Relaxed structures: SrS3

In SrS3, a fraction x of the Sr atoms was replaced by Ca. Every composition used one cell of 8 atoms with 2 of these sites, and the atoms and the lattice relaxed.

SrS3 (P-421m), relaxed in r2SCAN (our DFT code):
{"group": "P-42_1m", "cell": {"a": 6.752, "c": 3.961}, "sites": [["S", "2c", 0, 0.5, 0.8066], ["S", "4e", 0.1846, 0.6846, 0.5267], ["Sr", "2a", 0, 0, 0]]}

SrS3 (P-421m), relaxed in LDA (GPAW):
{"group": "P-42_1m", "cell": {"a": 6.576, "c": 3.798}, "sites": [["S", "2c", 0, 0.5, 0.8076], ["S", "4e", 0.1881, 0.6881, 0.5092], ["Sr", "2a", 0, 0, 0]]}

SrS3 (P-421m), relaxed in BEEF-vdW (VASP):
{"group": "P-42_1m", "cell": {"a": 6.826, "c": 4.021}, "sites": [["S", "2c", 0, 0.5, 0.8135], ["S", "4e", 0.1836, 0.6836, 0.5373], ["Sr", "2a", 0, 0, 0]]}

SrS3 (P-421m), relaxed in CAM-B3LYP (VASP):
{"group": "P-42_1m", "cell": {"a": 6.814, "c": 4.004}, "sites": [["S", "2c", 0, 0.5, 0.8086], ["S", "4e", 0.1816, 0.6816, 0.5357], ["Sr", "2a", 0, 0, 0]]}

SrS3 (P-421m), relaxed in optB88-vdW (CP2K):
{"group": "P-42_1m", "cell": {"a": 6.763, "c": 3.932}, "sites": [["S", "2c", 0, 0.5, 0.8108], ["S", "4e", 0.1868, 0.6868, 0.5231], ["Sr", "2a", 0, 0, 0]]}

SrCaS6 (P-4), relaxed in PBEsol (our DFT code):
{"group": "P-4", "cell": {"a": 6.575, "c": 3.755}, "sites": [["Ca", "1a", 0, 0, 0], ["S", "2g", 0, 0.5, 0.8142], ["S", "4h", 0.1826, 0.6963, 0.5146], ["Sr", "1c", 0.5, 0.5, 0]]}

SrCaS6 (P-4), relaxed in LDA (GPAW):
{"group": "P-4", "cell": {"a": 6.505, "c": 3.697}, "sites": [["Ca", "1a", 0, 0, 0], ["S", "2g", 0, 0.5, 0.8163], ["S", "4h", 0.1833, 0.6975, 0.5102], ["Sr", "1c", 0.5, 0.5, 0]]}

SrCaS6 (P-4), relaxed in BEEF-vdW (VASP):
{"group": "P-4", "cell": {"a": 6.746, "c": 3.942}, "sites": [["Ca", "1a", 0, 0, 0], ["S", "2g", 0, 0.5, 0.8309], ["S", "4h", 0.1784, 0.6933, 0.5506], ["Sr", "1c", 0.5, 0.5, 0]]}

SrCaS6 (P-4), relaxed in r2SCAN+D3(BJ) (our DFT code):
{"group": "P-4", "cell": {"a": 6.627, "c": 3.821}, "sites": [["Ca", "1a", 0, 0, 0], ["S", "2g", 0, 0.5, 0.8189], ["S", "4h", 0.1806, 0.6948, 0.5293], ["Sr", "1c", 0.5, 0.5, 0]]}

SrCaS6 (P-4), relaxed in CAM-B3LYP (VASP):
{"group": "P-4", "cell": {"a": 6.734, "c": 3.926}, "sites": [["Ca", "1a", 0, 0, 0], ["S", "2g", 0, 0.5, 0.8283], ["S", "4h", 0.1764, 0.6915, 0.5519], ["Sr", "1c", 0.5, 0.5, 0]]}

SrCaS6 (P-4), relaxed in HSE06 (VASP):
{"group": "P-4", "cell": {"a": 6.661, "c": 3.872}, "sites": [["Ca", "1a", 0, 0, 0], ["S", "2g", 0, 0.5, 0.8159], ["S", "4h", 0.1784, 0.6923, 0.5341], ["Sr", "1c", 0.5, 0.5, 0]]}

SrCaS6 (P-4), relaxed in optB88-vdW (CP2K):
{"group": "P-4", "cell": {"a": 6.684, "c": 3.835}, "sites": [["Ca", "1a", 0, 0, 0], ["S", "2g", 0, 0.5, 0.824], ["S", "4h", 0.1817, 0.6967, 0.5302], ["Sr", "1c", 0.5, 0.5, 0]]}

CaS3 (P-421m), relaxed in PBEsol (our DFT code):
{"group": "P-42_1m", "cell": {"a": 6.497, "c": 3.662}, "sites": [["Ca", "2a", 0, 0, 0], ["S", "2c", 0, 0.5, 0.8186], ["S", "4e", 0.192, 0.692, 0.5113]]}

CaS3 (P-421m), relaxed in LDA (GPAW):
{"group": "P-42_1m", "cell": {"a": 6.427, "c": 3.606}, "sites": [["Ca", "2a", 0, 0, 0], ["S", "2c", 0, 0.5, 0.821], ["S", "4e", 0.193, 0.693, 0.5069]]}

CaS3 (P-421m), relaxed in BEEF-vdW (VASP):
{"group": "P-42_1m", "cell": {"a": 6.661, "c": 3.864}, "sites": [["Ca", "2a", 0, 0, 0], ["S", "2c", 0, 0.5, 0.8432], ["S", "4e", 0.1885, 0.6885, 0.5586]]}

CaS3 (P-421m), relaxed in r2SCAN+D3(BJ) (our DFT code):
{"group": "P-42_1m", "cell": {"a": 6.543, "c": 3.731}, "sites": [["Ca", "2a", 0, 0, 0], ["S", "2c", 0, 0.5, 0.8268], ["S", "4e", 0.1904, 0.6904, 0.5312]]}

CaS3 (P-421m), relaxed in CAM-B3LYP (VASP):
{"group": "P-42_1m", "cell": {"a": 6.651, "c": 3.856}, "sites": [["Ca", "2a", 0, 0, 0], ["S", "2c", 0, 0.5, 0.8436], ["S", "4e", 0.1866, 0.6866, 0.5637]]}

CaS3 (P-421m), relaxed in HSE06 (VASP):
{"group": "P-42_1m", "cell": {"a": 6.579, "c": 3.781}, "sites": [["Ca", "2a", 0, 0, 0], ["S", "2c", 0, 0.5, 0.8235], ["S", "4e", 0.1879, 0.6879, 0.5359]]}

CaS3 (P-421m), relaxed in optB88-vdW (CP2K):
{"group": "P-42_1m", "cell": {"a": 6.599, "c": 3.742}, "sites": [["Ca", "2a", 0, 0, 0], ["S", "2c", 0, 0.5, 0.8322], ["S", "4e", 0.192, 0.692, 0.5321]]}
